Relaxed structures: Pnma TiSi(001) on Pnma SnSe(100)

4 cells of TiSi(001) on 5 of SnSe(100), with [120] along [02-1]; the film is strained by +3.9% and −3.3% in the plane and +0.1% along its normal. The learned potential PET-MAD placed the film on the substrate, for up to three pairs of terminations. DFT then relaxed up to 6 Å on each side of the interface, with the rest of the substrate held and the rest of the film rigid, and the same atoms of each slab alone.

The interface (40 Se, 40 Si, 40 Sn and 40 Ti atoms), relaxed in r2SCAN+rVV10:
160
Lattice="-8.2244 4.6081 0 -4.1122 -9.2161 0 0 0 48" pbc="T T F"
Sn -9.268 -5.09 7.092
Sn -5.156 -5.09 7.092
Sn -9.268 -0.482 7.092
Sn -5.156 -0.482 7.092
Sn -1.044 -0.482 7.092
Se -7.212 -6.946 7.397
Se -3.1 -6.946 7.397
Se -7.212 -2.338 7.397
Se -3.1 -2.338 7.397
Se -7.212 2.27 7.397
Se -9.27 -4.641 9.794
Se -5.158 -4.641 9.794
Se -9.27 -0.032 9.794
Se -5.158 -0.032 9.794
Se -1.045 -0.033 9.794
Sn -7.215 -7.406 10.097
Sn -11.327 -2.798 10.097
Sn -7.215 -2.798 10.097
Sn -3.103 -2.798 10.097
Sn -7.215 1.81 10.097
Sn -5.14 -6.347 12.856
Sn -9.252 -1.739 12.856
Sn -5.14 -1.739 12.856
Sn -1.028 -1.739 12.856
Sn -5.14 2.869 12.856
Se -11.309 -4.519 13.192
Se -7.196 -4.519 13.192
Se -3.084 -4.519 13.192
Se -7.196 0.089 13.192
Se -3.084 0.089 13.192
Se -5.14 -6.824 15.581
Se -9.252 -2.215 15.581
Se -5.14 -2.216 15.581
Se -1.028 -2.216 15.581
Se -5.14 2.393 15.581
Sn -11.309 -4.043 15.916
Sn -7.196 -4.043 15.916
Sn -3.084 -4.043 15.916
Sn -7.196 0.565 15.916
Sn -3.084 0.565 15.916
Sn -9.252 -5.173 18.599
Sn -5.14 -5.173 18.599
Sn -9.252 -0.565 18.599
Sn -5.14 -0.565 18.599
Sn -1.028 -0.565 18.599
Se -7.196 -7.001 18.935
Se -11.309 -2.393 18.935
Se -7.196 -2.393 18.935
Se -3.084 -2.393 18.935
Se -7.196 2.216 18.935
Se -9.252 -4.697 21.324
Se -5.14 -4.697 21.324
Se -9.252 -0.089 21.324
Se -5.14 -0.089 21.324
Se -1.028 -0.089 21.324
Sn -7.196 -7.477 21.659
Sn -11.309 -2.869 21.659
Sn -7.196 -2.869 21.659
Sn -3.084 -2.869 21.659
Sn -7.196 1.739 21.659
Sn -9.365 -6.026 23.922
Sn -9.273 -1.491 24.019
Sn -0.968 -1.44 24.044
Sn -5.083 -6.131 24.226
Sn -5.061 -1.749 24.238
Se -7.281 -4.368 24.49
Se -7.15 0.109 24.515
Se -3.018 -4.467 24.745
Se -11.336 -4.387 24.69
Se -3.067 0.092 24.939
Se -5.009 -2.481 26.865
Se -5.466 -6.596 27.033
Sn -6.973 -4.37 27.288
Sn -6.586 -0.203 27.323
Se -8.864 -1.699 27.823
Sn -2.949 -0.039 27.779
Se -8.581 2.214 27.944
Sn -3.449 -5.143 28.195
Sn -10.567 -4.205 28.211
Se -4.627 1.921 28.387
Ti -6.55 -6.69 29.791
Ti -7.7 -3.094 29.801
Ti -8.628 0.218 29.809
Si -4.25 -7.718 29.854
Si -5.484 -4.248 29.939
Ti -1.317 -0.876 29.898
Si -7.308 2.629 29.902
Si -6.396 -0.834 30.004
Si -8.434 -5.414 30.912
Si -2.335 -3.143 30.905
Si -9.628 -2.014 30.939
Si -3.281 0.272 30.918
Ti -5.503 1.371 30.972
Ti -3.618 -5.483 31.106
Ti -10.733 -4.42 31.12
Ti -4.597 -2.064 31.093
Ti -5.146 -8.08 32.311
Ti -8.278 2.258 32.308
Si -7.399 -7 32.365
Ti -6.232 -4.63 32.368
Si -8.474 -3.529 32.389
Ti -7.285 -1.179 32.361
Si -2.268 -1.24 32.418
Si -9.512 -0.088 32.392
Si -6.374 1.068 33.427
Ti -9.266 -5.786 33.54
Si -4.341 -5.846 33.481
Si -11.528 -4.708 33.477
Ti -3.122 -3.46 33.542
Si -5.373 -2.387 33.475
Ti -4.132 -0.014 33.546
Ti -10.316 -2.314 33.565
Ti -6.607 -6.679 34.807
Ti -7.637 -3.224 34.807
Ti -1.46 -0.918 34.82
Ti -8.66 0.236 34.803
Si -4.361 -7.761 34.911
Si -5.389 -4.305 34.911
Si -6.417 -0.849 34.911
Si -7.445 2.607 34.911
Si -8.474 -5.456 35.963
Ti -3.513 -5.514 36.05
Ti -10.709 -4.362 36.05
Si -2.306 -3.152 35.963
Ti -4.541 -2.058 36.05
Si -9.502 -2 35.963
Si -3.334 0.304 35.963
Ti -5.569 1.398 36.05
Ti -5.175 -8.087 37.327
Ti -6.203 -4.631 37.327
Ti -7.231 -1.175 37.327
Ti -8.259 2.281 37.327
Si -7.408 -6.996 37.375
Si -8.436 -3.54 37.375
Si -2.268 -1.236 37.375
Si -9.464 -0.084 37.375
Ti -9.287 -5.782 38.508
Si -4.334 -5.849 38.462
Si -11.53 -4.697 38.462
Ti -3.119 -3.477 38.508
Si -5.362 -2.393 38.462
Ti -10.315 -2.325 38.508
Ti -4.147 -0.021 38.508
Si -6.39 1.063 38.462
Ti -6.619 -6.714 39.761
Ti -7.646 -3.258 39.761
Ti -1.478 -0.954 39.761
Ti -8.675 0.198 39.761
Si -4.358 -7.764 40.001
Si -5.387 -4.308 40.001
Si -6.414 -0.852 40.001
Si -7.443 2.604 40.001
Ti -3.297 -5.437 40.842
Ti -10.494 -4.285 40.842
Ti -4.325 -1.981 40.842
Ti -5.353 1.475 40.842
Si -8.372 -5.452 40.953
Si -2.204 -3.148 40.953
Si -9.4 -1.996 40.953
Si -3.232 0.308 40.953

The strained slab of Pnma TiSi(001) alone (40 Si and 40 Ti atoms), relaxed in r2SCAN+rVV10:
80
Lattice="-8.2244 4.6081 0 -4.1122 -9.2161 0 0 0 25.6" pbc="T T F"
Si -4.271 -7.776 7.246
Si -5.299 -4.32 7.246
Si -6.327 -0.864 7.246
Si -7.355 2.592 7.246
Ti -6.392 -6.601 7.347
Ti -7.42 -3.145 7.347
Ti -1.252 -0.841 7.347
Ti -8.448 0.311 7.347
Si -8.447 -5.452 8.199
Si -2.279 -3.148 8.199
Si -9.475 -1.996 8.199
Si -3.307 0.308 8.199
Ti -3.55 -5.579 8.46
Ti -10.747 -4.427 8.46
Ti -4.578 -2.123 8.46
Ti -5.606 1.333 8.46
Ti -5.18 -8.101 9.712
Si -7.427 -7.011 9.749
Ti -6.208 -4.645 9.712
Si -8.455 -3.555 9.749
Si -2.287 -1.25 9.749
Ti -7.236 -1.189 9.712
Si -9.483 -0.098 9.749
Ti -8.264 2.267 9.712
Si -4.334 -5.861 10.851
Ti -9.283 -5.787 10.885
Si -11.53 -4.709 10.851
Ti -3.114 -3.483 10.885
Si -5.362 -2.405 10.851
Ti -10.311 -2.331 10.885
Ti -4.142 -0.027 10.885
Si -6.39 1.051 10.851
Ti -6.609 -6.696 12.175
Ti -7.637 -3.24 12.175
Ti -1.469 -0.936 12.175
Ti -8.665 0.216 12.175
Si -4.365 -7.777 12.274
Si -5.393 -4.321 12.274
Si -6.421 -0.865 12.274
Si -7.449 2.591 12.274
Si -8.478 -5.472 13.326
Si -2.31 -3.168 13.326
Si -9.506 -2.016 13.326
Si -3.338 0.288 13.326
Ti -3.517 -5.53 13.414
Ti -10.713 -4.378 13.414
Ti -4.545 -2.074 13.414
Ti -5.573 1.382 13.414
Ti -5.179 -8.103 14.691
Si -7.412 -7.011 14.739
Ti -6.207 -4.647 14.691
Si -8.44 -3.555 14.739
Si -2.272 -1.251 14.739
Ti -7.236 -1.191 14.691
Si -9.468 -0.099 14.739
Ti -8.264 2.265 14.691
Si -4.338 -5.865 15.825
Si -11.535 -4.713 15.825
Si -5.366 -2.409 15.825
Si -6.394 1.048 15.825
Ti -9.291 -5.797 15.872
Ti -3.123 -3.493 15.872
Ti -10.319 -2.341 15.872
Ti -4.151 -0.037 15.872
Ti -6.623 -6.729 17.125
Ti -7.651 -3.274 17.125
Ti -1.482 -0.969 17.125
Ti -8.679 0.183 17.125
Si -4.363 -7.78 17.364
Si -5.391 -4.324 17.364
Si -6.419 -0.868 17.364
Si -7.447 2.588 17.364
Ti -3.301 -5.453 18.206
Ti -10.498 -4.301 18.206
Ti -4.329 -1.997 18.206
Ti -5.357 1.459 18.206
Si -8.376 -5.468 18.316
Si -2.208 -3.163 18.316
Si -9.404 -2.011 18.316
Si -3.236 0.293 18.316
